Relaxed structures from a DFT study of P on N's site in free-standing monolayer h-BN

They can include metastable forms and reference structures, such as a clean host or a free molecule. Learned potentials proposed many of the starting structures, and made any amorphous part.

A slab (B81N80P, charge +2), relaxed in r2SCAN+rVV10:
162
Lattice="22.4948 0 0 -11.2474 19.4811 0 0 0 16" pbc="T T F"
N 9.998 1.443 7.041
N 12.497 1.443 7.041
B 11.248 2.165 7.032
N 8.748 3.607 7.045
N 11.248 3.607 7.023
N 13.747 3.607 7.046
B 9.998 4.329 7.026
B 12.497 4.329 7.026
N 9.998 5.772 7.019
N 12.497 5.772 7.019
B 8.748 6.493 7.028
B 11.248 6.494 7.014
B 13.748 6.493 7.028
N 8.748 7.937 7.022
N 11.248 7.937 7.012
N 13.747 7.937 7.021
B 7.498 8.659 7.031
B 9.998 8.658 7.016
B 12.497 8.658 7.016
B 14.997 8.659 7.031
N -4.998 10.101 7.05
N 7.498 10.101 7.03
N 9.998 10.101 7.022
N 12.497 10.101 7.021
N 14.997 10.101 7.029
B -6.248 10.823 7.04
B 6.249 10.823 7.04
B 8.748 10.823 7.031
B 11.248 10.824 7.03
B 13.748 10.823 7.031
N -6.248 12.266 7.049
N 6.249 12.266 7.049
N 0 18.759 7.046
B 7.496 0.001 7.107
B 9.998 -0.001 7.05
B 12.498 -0.001 7.05
B 14.999 0.001 7.108
N 7.499 1.443 7.097
N 14.996 1.443 7.098
B 8.748 2.164 7.058
B 13.747 2.164 7.058
N 6.25 3.608 7.132
N 16.245 3.608 7.134
B 7.499 4.33 7.072
B 14.997 4.33 7.073
N 5 5.773 7.135
N 7.499 5.772 7.053
N 14.997 5.772 7.053
N 17.495 5.773 7.136
B 6.249 6.494 7.075
B 16.246 6.494 7.075
N -3.749 7.938 7.104
N 3.75 7.938 7.104
N 6.249 7.937 7.051
N 16.247 7.937 7.051
B -4.998 8.658 7.065
B -2.499 8.656 7.114
B 0 8.657 7.144
B 2.499 8.656 7.114
B 4.999 8.658 7.065
N -2.498 10.1 7.079
N 0 10.1 7.096
N 2.499 10.1 7.078
N 4.999 10.102 7.05
B -3.748 10.823 7.059
B -1.249 10.822 7.079
B 1.249 10.822 7.079
B 3.749 10.823 7.059
N -3.749 12.266 7.055
N -1.249 12.265 7.064
N 1.25 12.265 7.064
N 3.749 12.266 7.055
N 8.748 12.266 7.051
N 11.248 12.266 7.055
N 13.747 12.266 7.051
B -7.498 12.988 7.064
B -4.998 12.988 7.058
B -2.5 12.987 7.06
B 0 12.988 7.062
B 2.5 12.987 7.059
B 4.999 12.988 7.058
B 7.498 12.988 7.064
B 9.998 12.987 7.075
B 12.497 12.987 7.075
N -7.497 14.43 7.103
N -4.999 14.432 7.077
N -2.5 14.431 7.062
N 0 14.43 7.058
N 2.5 14.431 7.061
N 5 14.432 7.076
N 7.498 14.43 7.103
N 9.998 14.429 7.135
N 12.498 14.429 7.135
B -6.25 15.153 7.112
B -3.75 15.153 7.076
B -1.249 15.152 7.06
B 1.25 15.152 7.059
B 3.75 15.153 7.075
B 6.25 15.153 7.112
N -3.75 16.596 7.091
N -1.25 16.595 7.059
N 1.251 16.595 7.058
N 3.751 16.596 7.09
B -5 17.317 7.139
B -2.501 17.316 7.073
B 0 17.317 7.053
B 2.501 17.317 7.072
B 5 17.317 7.14
N -2.501 18.76 7.07
N 2.501 18.76 7.07
B 6.253 2.165 7.155
B 16.243 2.165 7.156
B 5.001 4.33 7.194
B 17.494 4.33 7.196
B -3.751 6.497 7.16
B 3.752 6.497 7.159
N -1.248 7.934 7.167
N 1.249 7.934 7.167
B -8.746 15.148 7.158
B 8.747 15.149 7.159
B 11.248 15.149 7.195
N -6.251 16.597 7.164
N 6.251 16.597 7.164
N -5.002 18.76 7.162
N 5.002 18.76 7.162
B 4.998 0 7.263
B 17.498 0 7.265
N 5.006 1.443 7.254
N 17.489 1.444 7.257
N 3.758 3.613 7.334
N 18.737 3.613 7.337
N -2.503 5.778 7.259
N 2.504 5.778 7.257
B -1.249 6.492 7.267
B 1.249 6.492 7.266
N -8.744 16.589 7.256
N 8.745 16.589 7.257
N 11.248 16.585 7.336
B -7.499 17.318 7.264
B 7.499 17.318 7.265
B 3.77 2.168 7.399
B 18.725 2.168 7.402
B 2.513 4.345 7.401
B 19.982 4.345 7.403
N 0 5.769 7.37
B 9.991 17.297 7.401
B 12.504 17.297 7.401
N -7.501 18.761 7.367
N 7.501 18.761 7.369
B 0 4.34 7.595
B -8.738 19.475 7.593
B 8.739 19.476 7.596
N 2.542 1.451 7.661
N 19.953 1.451 7.664
N -1.278 3.64 7.663
N 1.278 3.64 7.662
N -9.983 18.719 7.661
N 9.984 18.719 7.663
B 1.386 2.243 8.008
B 21.11 2.243 8.01
B 11.248 19.324 8.008
P 0.001 1.443 8.988

A slab (B81N80P, charge +1, net moment 1 μB), relaxed in r2SCAN+rVV10:
162
Lattice="22.4948 0 0 -11.2474 19.4811 0 0 0 16" pbc="T T F"
B 9.998 -0.001 7.032
B 12.498 -0.001 7.034
N 9.998 1.443 7.024
N 12.498 1.443 7.026
B 8.747 2.164 7.05
B 11.248 2.165 7.011
N 8.748 3.607 7.03
N 11.248 3.607 6.994
N 13.748 3.607 7.034
B 9.998 4.328 6.995
B 12.497 4.328 6.997
N 7.498 5.772 7.033
N 9.998 5.772 6.976
N 12.498 5.772 6.977
N 14.997 5.772 7.038
B 8.747 6.493 6.99
B 11.248 6.494 6.964
B 13.749 6.493 6.992
N 6.248 7.936 7.026
N 8.748 7.937 6.973
N 11.248 7.937 6.954
N 13.748 7.937 6.974
N 16.247 7.936 7.029
B -4.997 8.658 7.048
B 4.998 8.658 7.046
B 7.498 8.659 6.991
B 9.999 8.658 6.961
B 12.497 8.658 6.962
B 14.998 8.659 6.993
N -4.998 10.101 7.019
N 4.999 10.101 7.019
N 7.498 10.102 6.987
N 9.998 10.102 6.971
N 12.498 10.102 6.971
N 14.997 10.102 6.987
B -6.249 10.823 7.004
B -3.748 10.823 7.027
B -1.248 10.821 7.049
B 1.249 10.821 7.049
B 3.749 10.823 7.028
B 6.249 10.823 7.004
B 8.747 10.823 6.99
B 11.248 10.825 6.986
B 13.748 10.823 6.99
N -6.248 12.266 7.017
N -3.749 12.266 7.016
N -1.249 12.265 7.019
N 1.25 12.265 7.019
N 3.75 12.266 7.017
N 6.249 12.266 7.019
N 8.748 12.267 7.025
N 11.248 12.267 7.03
N 13.747 12.267 7.024
B -7.498 12.989 7.044
B -4.998 12.988 7.026
B -2.5 12.987 7.016
B 0 12.988 7.014
B 2.501 12.987 7.017
B 4.999 12.988 7.028
B 7.498 12.989 7.046
N -2.5 14.431 7.019
N 0 14.43 7.007
N 2.501 14.431 7.021
B -3.75 15.154 7.048
B -1.249 15.152 7.014
B 1.25 15.152 7.016
N -1.25 16.596 7.021
N 1.251 16.596 7.023
B 0 17.318 7.02
N 0 18.76 7.022
B 7.496 0.001 7.112
B 14.999 0.001 7.117
N 7.499 1.443 7.105
N 14.997 1.443 7.111
B 13.748 2.164 7.054
N 6.25 3.608 7.147
B 7.498 4.33 7.066
B 14.997 4.33 7.071
N 5 5.773 7.146
B 6.249 6.493 7.064
B 16.246 6.493 7.068
N -3.749 7.937 7.105
N 3.749 7.937 7.102
B -2.499 8.656 7.111
B 0 8.657 7.145
B 2.499 8.656 7.11
N -2.498 10.099 7.056
N 0 10.099 7.075
N 2.499 10.099 7.055
B 9.999 12.988 7.062
B 12.496 12.988 7.061
N -7.498 14.43 7.1
N -5 14.432 7.054
N 5.001 14.432 7.057
N 7.499 14.43 7.103
N 9.998 14.43 7.145
N 12.498 14.43 7.144
B -6.25 15.154 7.108
B 3.751 15.154 7.052
B 6.251 15.154 7.112
N -3.751 16.596 7.075
N 3.752 16.596 7.079
B -4.999 17.317 7.144
B -2.501 17.316 7.051
B 2.502 17.316 7.054
B 5 17.317 7.15
N -2.501 18.76 7.058
N 2.502 18.76 7.062
B 6.253 2.165 7.175
B 16.243 2.165 7.182
N 16.245 3.608 7.154
B 5.001 4.33 7.217
B 17.494 4.33 7.223
N 17.495 5.773 7.151
B -3.751 6.497 7.178
B 3.751 6.497 7.174
N -1.249 7.933 7.179
N 1.249 7.933 7.177
B -8.746 15.149 7.172
B 8.746 15.149 7.175
B 11.248 15.15 7.215
N -6.251 16.598 7.176
N 6.251 16.598 7.181
N -5.002 18.76 7.178
N 5.003 18.76 7.184
B 4.998 0 7.293
B 17.498 0 7.299
N 5.006 1.444 7.288
N 17.489 1.444 7.295
N -2.503 5.778 7.292
N 2.504 5.778 7.288
B -1.248 6.493 7.295
B 1.249 6.493 7.294
N -8.745 16.589 7.286
N 8.745 16.588 7.29
B -7.498 17.318 7.292
B 7.499 17.318 7.296
B 3.769 2.169 7.439
B 18.726 2.169 7.444
N 3.759 3.613 7.372
N 18.737 3.613 7.378
B 2.514 4.344 7.439
B 19.982 4.344 7.443
N 0 5.769 7.405
N 11.248 16.584 7.371
B 9.992 17.297 7.44
B 12.504 17.297 7.438
N -7.5 18.761 7.403
N 7.501 18.761 7.408
B 0 4.341 7.635
B -8.738 19.475 7.633
B 8.738 19.475 7.637
N 2.542 1.451 7.701
N 19.954 1.451 7.706
N -1.277 3.64 7.705
N 1.278 3.64 7.702
N -9.983 18.719 7.701
N 9.984 18.719 7.703
B 1.383 2.241 8.05
B 21.113 2.241 8.053
B 11.248 19.328 8.051
P 0.002 1.443 9.046

A slab (B81N80P), relaxed in r2SCAN+rVV10:
162
Lattice="22.4948 0 0 -11.2474 19.4811 0 0 0 16" pbc="T T F"
B 11.248 2.164 7.042
N 8.748 3.607 7.045
N 11.248 3.607 7.016
N 13.748 3.607 7.05
B 9.998 4.329 7.013
B 12.498 4.329 7.015
N 7.498 5.772 7.044
N 9.998 5.772 6.99
N 12.498 5.772 6.992
N 14.997 5.772 7.049
B 8.748 6.493 7.003
B 11.248 6.493 6.979
B 13.748 6.493 7.006
N 6.248 7.937 7.046
N 8.748 7.937 6.988
N 11.248 7.937 6.968
N 13.748 7.937 6.99
N 16.247 7.937 7.049
B 7.498 8.658 7.011
B 9.998 8.658 6.976
B 12.498 8.658 6.977
B 14.997 8.658 7.013
N 7.498 10.102 7.011
N 9.998 10.102 6.985
N 12.498 10.102 6.985
N 14.997 10.102 7.011
B -6.248 10.823 7.038
B 6.248 10.823 7.039
B 8.748 10.823 7.008
B 11.248 10.824 6.997
B 13.747 10.823 7.007
N 8.748 12.267 7.039
N 11.248 12.267 7.036
N 13.747 12.267 7.037
B 7.497 0 7.138
B 9.997 0 7.078
B 12.498 0 7.081
B 14.999 0 7.145
N 7.499 1.443 7.121
N 9.998 1.443 7.058
N 12.498 1.443 7.06
N 14.996 1.443 7.129
B 8.748 2.164 7.072
B 13.747 2.164 7.077
N 6.25 3.608 7.15
B 7.498 4.329 7.075
B 14.997 4.329 7.081
B 6.248 6.494 7.076
B 16.247 6.494 7.081
N -3.749 7.937 7.131
N 3.749 7.937 7.128
B -4.998 8.658 7.077
B -2.498 8.657 7.148
B 2.499 8.657 7.147
B 4.999 8.658 7.075
N -4.998 10.101 7.059
N -2.499 10.1 7.11
N 0 10.1 7.136
N 2.499 10.1 7.11
N 4.999 10.101 7.059
B -3.748 10.822 7.08
B -1.249 10.822 7.115
B 1.25 10.822 7.115
B 3.749 10.822 7.082
N -6.248 12.266 7.053
N -3.749 12.266 7.077
N -1.249 12.265 7.098
N 1.25 12.265 7.099
N 3.749 12.266 7.08
N 6.248 12.266 7.056
B -7.498 12.988 7.065
B -4.999 12.988 7.075
B -2.499 12.987 7.089
B 0 12.987 7.098
B 2.5 12.987 7.092
B 4.999 12.988 7.079
B 7.498 12.988 7.068
B 9.998 12.988 7.067
B 12.497 12.988 7.066
N -7.498 14.43 7.115
N -5 14.432 7.099
N -2.5 14.431 7.094
N 0 14.43 7.094
N 2.5 14.431 7.098
N 5 14.432 7.105
N 7.498 14.43 7.119
N 9.998 14.43 7.141
N 12.497 14.43 7.14
B -6.249 15.154 7.134
B -3.75 15.153 7.106
B -1.25 15.152 7.095
B 1.25 15.152 7.097
B 3.75 15.153 7.112
B 6.25 15.154 7.14
N -3.75 16.596 7.125
N -1.25 16.595 7.094
N 1.25 16.595 7.097
N 3.751 16.596 7.132
B -2.5 17.317 7.108
B 0 17.317 7.09
B 2.501 17.317 7.113
N -2.501 18.76 7.103
N 0 18.76 7.079
N 2.501 18.76 7.108
B 6.252 2.165 7.18
B 16.243 2.165 7.187
N 16.245 3.608 7.156
B 5.002 4.331 7.216
B 17.494 4.331 7.223
N 5 5.773 7.152
N 17.495 5.773 7.158
B -3.751 6.496 7.19
B 3.751 6.496 7.186
N -1.249 7.934 7.209
N 1.249 7.934 7.208
B 0 8.657 7.186
B -8.747 15.149 7.172
B 8.747 15.149 7.175
B 11.248 15.149 7.206
N -6.251 16.597 7.193
N 6.251 16.597 7.2
B -5 17.317 7.173
B 5 17.317 7.18
N -5.002 18.76 7.195
N 5.002 18.76 7.203
B 4.998 0 7.294
B 17.497 0 7.302
N 5.006 1.444 7.284
N 17.489 1.444 7.292
N -2.503 5.778 7.296
N 2.504 5.778 7.293
B -1.249 6.493 7.308
B 1.25 6.493 7.307
N -8.745 16.589 7.278
N 8.745 16.589 7.282
B -7.499 17.317 7.291
B 7.499 17.317 7.297
B 3.769 2.168 7.43
B 18.726 2.168 7.436
N 3.758 3.613 7.366
N 18.737 3.613 7.372
B 2.512 4.344 7.435
B 19.983 4.344 7.439
N 0 5.769 7.412
N 11.248 16.585 7.356
B 9.991 17.298 7.425
B 12.504 17.298 7.423
N -7.501 18.761 7.397
N 7.501 18.761 7.403
B 0 4.339 7.631
B -8.739 19.476 7.62
B 8.74 19.476 7.624
N 2.54 1.45 7.688
N 19.955 1.45 7.693
N -1.276 3.638 7.696
N 1.277 3.638 7.694
N -9.984 18.72 7.684
N 9.985 18.72 7.686
B 1.384 2.24 8.036
B 21.112 2.24 8.038
B 11.248 19.326 8.031
P 0.002 1.439 9.032

A slab (B81N80P), relaxed in HSE06:
162
Lattice="22.4557 0 0 -11.2278 19.4472 0 0 0 16" pbc="T T F"
B 9.979 0 7.019
B 12.476 0 7.02
N 9.98 1.44 7.016
N 12.476 1.44 7.018
B 8.733 2.16 7.043
B 11.228 2.16 7.009
B 13.723 2.16 7.045
N 8.733 3.601 7.031
N 11.228 3.601 7.002
N 13.723 3.601 7.034
B 9.98 4.321 7.007
B 12.476 4.321 7.009
N 7.485 5.762 7.041
N 9.98 5.762 6.998
N 12.476 5.762 6.999
N 14.971 5.762 7.043
B 8.733 6.482 7.009
B 11.228 6.482 6.993
B 13.723 6.482 7.011
N 6.237 7.923 7.03
N 8.733 7.923 6.999
N 11.228 7.923 6.99
N 13.723 7.923 7
N 16.218 7.923 7.032
B -4.99 8.643 7.042
B 4.99 8.643 7.04
B 7.485 8.643 7.008
B 9.98 8.643 6.994
B 12.476 8.643 6.995
B 14.971 8.643 7.009
N -4.99 10.084 7.016
N -2.494 10.082 7.037
N 2.494 10.082 7.036
N 4.99 10.084 7.015
N 7.485 10.084 7.004
N 9.98 10.084 7.003
N 12.476 10.084 7.003
N 14.971 10.084 7.005
B -6.237 10.804 7.011
B -3.742 10.803 7.017
B -1.247 10.802 7.029
B 1.247 10.802 7.028
B 3.742 10.803 7.016
B 6.237 10.804 7.01
B 8.733 10.804 7.012
B 11.228 10.804 7.016
B 13.723 10.804 7.013
N -6.238 12.245 7.02
N -3.743 12.244 7.006
N -1.247 12.243 7.002
N 1.248 12.243 7.002
N 3.743 12.244 7.006
N 6.238 12.245 7.02
N 8.733 12.245 7.039
N 13.723 12.245 7.04
B -7.485 12.965 7.05
B -4.99 12.966 7.022
B -2.495 12.965 7.003
B 0 12.964 6.997
B 2.495 12.965 7.002
B 4.991 12.966 7.021
B 7.485 12.965 7.049
N -4.992 14.407 7.045
N -2.496 14.406 7.005
N 0 14.405 6.991
N 2.496 14.406 7.005
N 4.992 14.407 7.045
B -3.744 15.126 7.035
B -1.248 15.126 6.999
B 1.248 15.126 6.999
B 3.744 15.127 7.036
N -1.248 16.566 7.005
N 1.249 16.566 7.005
B -2.496 17.287 7.034
B 0 17.286 7.004
B 2.497 17.287 7.035
N -2.497 18.727 7.041
N 0 18.727 7.007
N 2.497 18.727 7.044
B 7.483 0 7.094
B 14.973 0 7.097
N 7.486 1.44 7.09
N 14.97 1.44 7.094
N 6.239 3.602 7.133
N 16.217 3.602 7.138
B 7.485 4.321 7.064
B 14.97 4.321 7.068
N 4.991 5.763 7.131
N 17.465 5.763 7.135
B 6.238 6.482 7.063
B 16.218 6.482 7.066
N -3.743 7.923 7.087
N -1.246 7.919 7.149
N 1.247 7.919 7.148
N 3.743 7.923 7.085
B -2.494 8.641 7.089
B 0 8.641 7.117
B 2.494 8.641 7.087
N 0 10.081 7.051
N 11.228 12.245 7.051
B 9.98 12.965 7.075
B 12.475 12.965 7.075
N -7.485 14.405 7.098
N 7.485 14.405 7.098
N 9.98 14.404 7.146
N 12.476 14.404 7.146
B -6.239 15.127 7.099
B 6.239 15.127 7.1
N -3.745 16.567 7.059
N 3.745 16.567 7.061
B -4.992 17.287 7.127
B 4.992 17.287 7.13
B 6.241 2.161 7.157
B 16.215 2.161 7.162
B 4.993 4.323 7.197
B 17.463 4.323 7.201
B -3.745 6.485 7.155
B 3.745 6.485 7.152
B -8.731 15.122 7.167
B 8.732 15.122 7.168
B 11.228 15.122 7.211
N -6.24 16.569 7.16
N 6.24 16.569 7.163
N -4.994 18.728 7.157
N 4.994 18.728 7.161
B 4.99 0 7.27
B 17.466 0 7.274
N 4.998 1.441 7.264
N 17.458 1.441 7.269
N 3.752 3.606 7.344
N 18.704 3.607 7.348
N -2.499 5.768 7.26
N 2.499 5.768 7.257
B -1.247 6.482 7.262
B 1.247 6.482 7.261
N -8.729 16.559 7.272
N 8.729 16.559 7.274
B -7.486 17.287 7.274
B 7.486 17.287 7.277
B 3.763 2.164 7.412
B 18.693 2.164 7.416
B 2.508 4.338 7.408
B 19.948 4.338 7.411
N 0 5.759 7.371
N 11.228 16.555 7.358
B 9.973 17.267 7.423
B 12.483 17.267 7.421
N -7.488 18.729 7.381
N 7.488 18.728 7.385
B 0 4.332 7.6
B -8.724 19.442 7.607
B 8.724 19.442 7.611
N 2.537 1.449 7.672
N 19.919 1.449 7.676
N -1.275 3.634 7.67
N 1.276 3.634 7.668
N -9.966 18.687 7.678
N 9.966 18.687 7.68
B 1.383 2.24 8.013
B 21.073 2.24 8.015
B 11.228 19.292 8.02
P 0.001 1.444 9.01

A slab (B81N80P, charge -1, net moment 1 μB), relaxed in r2SCAN+rVV10:
162
Lattice="22.4948 0 0 -11.2474 19.4811 0 0 0 16" pbc="T T F"
B 9.997 0 7.042
B 12.498 0 7.042
N 9.998 1.443 7.033
N 12.498 1.443 7.033
B 11.247 2.164 7.021
N 8.748 3.607 7.037
N 11.248 3.607 7.007
N 13.748 3.607 7.039
B 9.998 4.328 7.009
B 12.498 4.329 7.01
N 7.498 5.772 7.042
N 9.998 5.772 6.995
N 12.498 5.772 6.996
N 14.997 5.772 7.044
B 8.748 6.493 7.006
B 11.248 6.493 6.987
B 13.747 6.493 7.008
N 6.248 7.936 7.035
N 8.748 7.937 6.993
N 11.248 7.937 6.981
N 13.747 7.937 6.996
N 16.247 7.936 7.039
B 7.499 8.658 7.007
B 9.998 8.658 6.986
B 12.498 8.658 6.987
B 14.997 8.658 7.01
N -4.998 10.101 7.033
N 4.999 10.101 7.029
N 7.498 10.101 7.004
N 9.998 10.102 6.994
N 12.497 10.102 6.995
N 14.997 10.102 7.008
B -6.248 10.823 7.021
B -3.749 10.823 7.042
B 3.749 10.822 7.039
B 6.249 10.823 7.018
B 8.749 10.823 7.008
B 11.248 10.823 7.006
B 13.748 10.823 7.01
N -6.248 12.266 7.033
N -3.749 12.266 7.034
N -1.25 12.265 7.038
N 1.25 12.265 7.037
N 3.749 12.266 7.031
N 6.249 12.266 7.03
N 8.748 12.267 7.035
N 11.248 12.266 7.042
N 13.747 12.267 7.038
B -4.999 12.988 7.042
B -2.5 12.988 7.035
B -0.001 12.987 7.033
B 2.499 12.988 7.033
B 4.999 12.988 7.039
N -2.5 14.431 7.039
N 0 14.43 7.028
N 2.5 14.431 7.037
B -1.25 15.153 7.034
B 1.249 15.153 7.034
N -1.25 16.595 7.039
N 1.251 16.595 7.038
B 0 17.317 7.036
N 0 18.76 7.034
B 7.497 0 7.111
B 14.998 0 7.111
N 7.499 1.443 7.103
N 14.996 1.443 7.103
B 8.749 2.164 7.054
B 13.746 2.165 7.055
N 6.25 3.608 7.14
N 16.246 3.608 7.141
B 7.499 4.328 7.068
B 14.996 4.329 7.07
N 5 5.773 7.139
N 17.495 5.773 7.141
B 6.249 6.493 7.068
B 16.246 6.494 7.07
N -3.749 7.937 7.103
N 3.75 7.937 7.1
B -4.999 8.659 7.055
B -2.499 8.657 7.111
B 0 8.657 7.143
B 2.498 8.656 7.109
B 4.999 8.658 7.052
N -2.499 10.099 7.065
N 0 10.099 7.083
N 2.499 10.099 7.063
B -1.25 10.822 7.061
B 1.249 10.822 7.06
B -7.497 12.987 7.054
B 7.499 12.987 7.052
B 9.999 12.987 7.068
B 12.498 12.987 7.069
N -7.498 14.43 7.103
N -5 14.432 7.066
N 5 14.432 7.063
N 7.498 14.43 7.101
N 9.998 14.43 7.139
N 12.498 14.43 7.14
B -6.249 15.154 7.112
B -3.75 15.153 7.062
B 3.75 15.153 7.06
B 6.25 15.154 7.109
N -3.751 16.596 7.085
N 3.751 16.596 7.083
B -5 17.317 7.145
B -2.501 17.317 7.062
B 2.5 17.317 7.061
B 5 17.318 7.143
N -2.501 18.76 7.066
N 2.502 18.76 7.065
B 6.252 2.164 7.166
B 16.243 2.165 7.166
B 5.002 4.33 7.204
B 17.493 4.331 7.206
B -3.751 6.496 7.167
B 3.752 6.496 7.165
N -1.248 7.933 7.171
N 1.249 7.933 7.17
B -8.746 15.149 7.166
B 8.747 15.149 7.165
B 11.248 15.149 7.205
N -6.251 16.598 7.172
N 6.251 16.597 7.17
N -5.002 18.76 7.172
N 5.002 18.76 7.171
B 4.999 0 7.278
B 17.497 0 7.278
N 5.006 1.444 7.271
N 17.49 1.443 7.271
N -2.503 5.778 7.272
N 2.504 5.778 7.27
B -1.25 6.493 7.278
B 1.25 6.493 7.277
N -8.745 16.589 7.271
N 8.745 16.589 7.27
B -7.498 17.317 7.278
B 7.499 17.317 7.277
B 3.769 2.167 7.418
B 18.726 2.168 7.418
N 3.758 3.612 7.352
N 18.738 3.612 7.352
B 2.512 4.344 7.418
B 19.983 4.345 7.418
N 0 5.769 7.385
N 11.248 16.585 7.352
B 9.991 17.298 7.418
B 12.505 17.298 7.418
N -7.501 18.761 7.385
N 7.501 18.761 7.384
B 0 4.339 7.61
B -8.738 19.476 7.611
B 8.739 19.476 7.61
N 2.54 1.451 7.677
N 19.955 1.451 7.676
N -1.276 3.639 7.676
N 1.277 3.639 7.677
N -9.984 18.721 7.677
N 9.984 18.721 7.676
B 1.383 2.241 8.021
B 21.113 2.241 8.02
B 11.248 19.328 8.02
P 0 1.443 9.019

A slab (B81N80P, charge -1, net moment 1 μB), relaxed in HSE06:
162
Lattice="22.4557 0 0 -11.2278 19.4472 0 0 0 16" pbc="T T F"
B 9.98 -0.001 7.034
B 12.476 -0.001 7.022
N 9.98 1.44 7.037
N 12.476 1.44 7.024
B 11.228 2.16 7.025
B 13.723 2.16 7.046
N 11.228 3.601 7.023
N 13.723 3.601 7.039
B 9.981 4.321 7.035
B 12.476 4.321 7.024
N 9.981 5.762 7.029
N 12.476 5.762 7.02
N 14.971 5.762 7.048
B 8.733 6.482 7.04
B 11.228 6.482 7.021
B 13.723 6.482 7.026
N 8.733 7.923 7.03
N 11.228 7.923 7.021
N 13.723 7.923 7.021
N 16.219 7.923 7.037
B -4.99 8.644 7.042
B 7.486 8.643 7.033
B 9.981 8.643 7.026
B 12.476 8.643 7.023
B 14.971 8.643 7.024
N -4.989 10.084 7.021
N -2.494 10.082 7.031
N 0 10.081 7.041
N 2.495 10.081 7.031
N 4.99 10.083 7.022
N 7.486 10.084 7.026
N 9.981 10.084 7.035
N 12.476 10.084 7.035
N 14.971 10.084 7.025
B -6.237 10.804 7.026
B -3.742 10.804 7.018
B -1.247 10.803 7.021
B 1.248 10.803 7.019
B 3.742 10.803 7.015
B 6.238 10.804 7.023
B 8.733 10.804 7.039
B 11.228 10.804 7.049
B 13.724 10.804 7.041
N -6.237 12.245 7.04
N -3.742 12.245 7.012
N -1.247 12.244 6.996
N 1.248 12.243 6.992
N 3.743 12.244 7.001
N 6.238 12.245 7.028
B -4.99 12.966 7.036
B -2.495 12.965 7.003
B 0 12.964 6.989
B 2.496 12.965 6.994
B 4.991 12.966 7.021
N -2.496 14.406 7.009
N 0 14.405 6.984
N 2.496 14.406 6.995
N 4.992 14.407 7.041
B -3.743 15.126 7.048
B -1.248 15.126 6.999
B 1.248 15.126 6.991
B 3.744 15.126 7.027
N -1.248 16.566 7.009
N 1.249 16.566 6.999
B -2.496 17.286 7.047
B 0 17.286 7.005
B 2.497 17.286 7.027
N 0 18.727 7.013
N 2.498 18.727 7.038
B 7.484 -0.001 7.119
B 14.973 -0.001 7.088
N 7.486 1.44 7.118
N 14.97 1.44 7.086
B 8.733 2.16 7.069
N 8.733 3.601 7.061
N 16.217 3.601 7.128
B 7.486 4.321 7.094
B 14.97 4.321 7.067
N 4.992 5.763 7.149
N 7.486 5.762 7.07
N 17.465 5.763 7.124
B -3.744 6.485 7.143
B 6.238 6.482 7.086
B 16.218 6.482 7.065
N -3.742 7.923 7.078
N -1.246 7.919 7.137
N 1.247 7.919 7.141
N 3.743 7.923 7.09
N 6.238 7.923 7.051
B -2.493 8.641 7.079
B 0 8.641 7.107
B 2.494 8.641 7.085
B 4.991 8.643 7.051
N 8.733 12.244 7.063
N 11.228 12.244 7.084
N 13.723 12.245 7.071
B -7.484 12.964 7.077
B 7.485 12.964 7.063
B 9.981 12.964 7.102
B 12.476 12.964 7.107
N -7.484 14.405 7.126
N -4.991 14.407 7.063
N 7.485 14.405 7.107
B -6.238 15.127 7.124
B 6.239 15.127 7.1
N -3.745 16.567 7.076
N 3.745 16.567 7.05
B 4.992 17.287 7.12
N -2.497 18.727 7.06
N 4.994 18.728 7.149
B 6.242 2.161 7.185
B 16.215 2.161 7.15
N 6.24 3.601 7.161
B 4.994 4.323 7.218
B 17.463 4.323 7.188
N -2.499 5.768 7.244
B -1.247 6.482 7.249
B 3.745 6.485 7.161
N 9.98 14.403 7.169
N 12.476 14.403 7.177
B -8.731 15.122 7.197
B 8.732 15.122 7.181
B 11.228 15.121 7.237
N -6.24 16.568 7.187
N 6.241 16.569 7.158
B -4.991 17.287 7.151
N -4.993 18.728 7.184
B 4.99 0 7.296
B 17.466 0 7.262
N 4.998 1.441 7.289
N 17.459 1.441 7.254
N 18.705 3.606 7.331
N 2.499 5.768 7.26
B 1.247 6.482 7.256
N -8.729 16.559 7.3
N 8.73 16.559 7.281
B -7.485 17.287 7.301
B 7.486 17.287 7.274
B 3.763 2.164 7.432
B 18.693 2.164 7.402
N 3.752 3.607 7.36
B 2.508 4.338 7.415
B 19.948 4.338 7.396
N 0 5.759 7.361
N 11.228 16.556 7.378
B 9.973 17.267 7.434
B 12.483 17.267 7.444
N -7.488 18.729 7.406
N 7.488 18.729 7.377
B -0.001 4.333 7.595
B -8.724 19.443 7.629
B 8.723 19.443 7.607
N 2.536 1.45 7.689
N 19.918 1.45 7.666
N -1.276 3.635 7.66
N 1.274 3.635 7.671
N -9.967 18.688 7.697
N 9.965 18.688 7.685
B 1.38 2.242 8.021
B 21.071 2.242 8.008
B 11.226 19.294 8.029
P -0.007 1.45 9.016
